Relaxed surfaces of AgAl3As2Te2 (Cm)

Miller indices refer to the conventional cell with roughly a = 14.0 Å, b = 4.2 Å, c = 7.3 Å, beta = 100.0°. A slab's termination, or an adsorbate's site, needn't be the most stable one. Unless it was free, the lattice is the bulk crystal's, which may come from another functional.

A (001) slab (2 Ag, 6 Al, 4 As and 4 Te atoms), relaxed in r2SCAN with the first 6 atoms held:
16
Lattice="4.1493 0 0 2.0746 6.9592 0 0 0 27.4202" pbc="T T F"
Al 2.075 4.583 10.996
Te 4.149 3.89 12.579
Ag 4.149 1.116 12.861
Te 2.075 0.56 14.56
Al 4.149 5 15.105
As 2.075 4.291 16.334
Te 4.149 6.287 6.911
Al 4.149 4.113 8.148
As 2.075 3.026 8.991
Al 2.075 0.453 9.3
As 0 0 10.559
Al 2.075 1.841 16.844
As 4.149 1.149 17.932
Al 2.075 5.737 18.447
Ag 4.149 2.89 19.645
Te 4.149 5.471 20.086

A (11-3) slab (5 Ag, 15 Al, 10 As and 10 Te atoms), relaxed in r2SCAN with the first 8 atoms held:
40
Lattice="7.2618 0 0 -2.5204 13.7172 0 0 0 23.2892" pbc="T T F"
Ag 2.486 6.782 11.467
Al -0.243 10.296 11.491
As 4.747 11.068 11.54
As 4.927 0.651 11.685
Te 2.426 4.059 11.749
Te -0.172 7.602 11.654
Al 4.77 13.501 11.735
Al 4.841 3.159 11.822
As 2.366 4.512 6.787
Te 4.741 10.748 7.191
Te 4.445 0.806 7.302
As -0.025 7.527 7.416
Ag 4.345 13.362 7.791
Al 4.036 3.325 7.922
Al 2.15 6.567 7.99
Al -0.25 9.818 8.05
Ag 1.542 3.574 9.065
Al 5.893 6.894 9.343
As 3.642 7.728 9.448
Al 3.582 10.156 9.539
Te 1.229 0.791 9.609
Te 5.966 4.184 9.564
As 1.218 11.047 9.577
Al 1.153 13.577 9.642
As 1.172 0.635 13.713
Te 1.163 10.979 13.699
Al 0.982 13.702 13.653
As 6.093 4.046 13.765
Al 1.169 3.059 13.899
Al 6.008 6.537 13.919
Te 3.657 7.652 13.885
Ag 4.234 10.502 14.039
Al 4.35 3.137 15.236
Al 1.976 6.269 15.211
Al -0.487 9.68 15.369
Ag 4.577 13.129 15.473
As 2.219 3.982 15.949
As -0.085 7.329 15.883
Te 4.606 0.672 15.956
Te 4.96 10.761 16.732

A (20-1) slab (6 Ag, 18 Al, 12 As and 12 Te atoms), relaxed in r2SCAN with the first 22 atoms held:
48
Lattice="8.2985 0 0 2.0746 9.3226 0 0 0 30.8815" pbc="T T F"
Te 4.149 2.663 11.706
Te 8.299 2.663 11.706
Al 4.149 7.945 12.694
Al 8.299 7.945 12.694
Te 2.075 6.27 13.119
Te 6.224 6.27 13.119
Al 4.149 1.638 14.106
Al 8.299 1.638 14.106
As 2.075 0.372 14.336
As 6.224 0.372 14.336
Al 2.075 4.958 15.546
Al 6.224 4.958 15.546
As 4.149 3.552 15.741
As 8.299 3.552 15.741
Ag 4.149 8.617 16.596
Ag 8.299 8.617 16.596
Te 2.075 6.934 17.2
Te 6.224 6.934 17.2
Al 4.149 2.894 18.188
Al 8.299 2.894 18.188
Te 2.075 1.219 18.613
Te 6.224 1.219 18.613
Te 4.224 1.812 7.73
Te 8.219 1.817 7.731
Al 2.076 3.084 8.282
As 6.221 5.278 8.311
As 2.073 5.515 8.511
Al 4.299 6.395 9.155
Al 8.145 6.387 9.158
Al 4.145 0.632 10.001
Al 8.301 0.631 9.996
As 8.298 8.561 10.337
As 4.147 8.555 10.352
Ag 6.225 4.455 10.762
Ag 2.075 4.377 10.867
Al 2.105 5.828 19.557
Al 6.272 5.949 19.636
As 4.178 4.59 19.932
As 8.33 4.563 19.97
Al 4.331 9.094 20.9
Al 8.135 9.158 20.875
As 2.073 7.942 21.031
As 6.258 7.702 21.314
Ag 2.886 3.198 21.572
Ag 8.375 2.866 21.865
Al 8.254 0.135 22.865
Te 6.162 1.538 22.978
Te 2.243 1.197 23.279
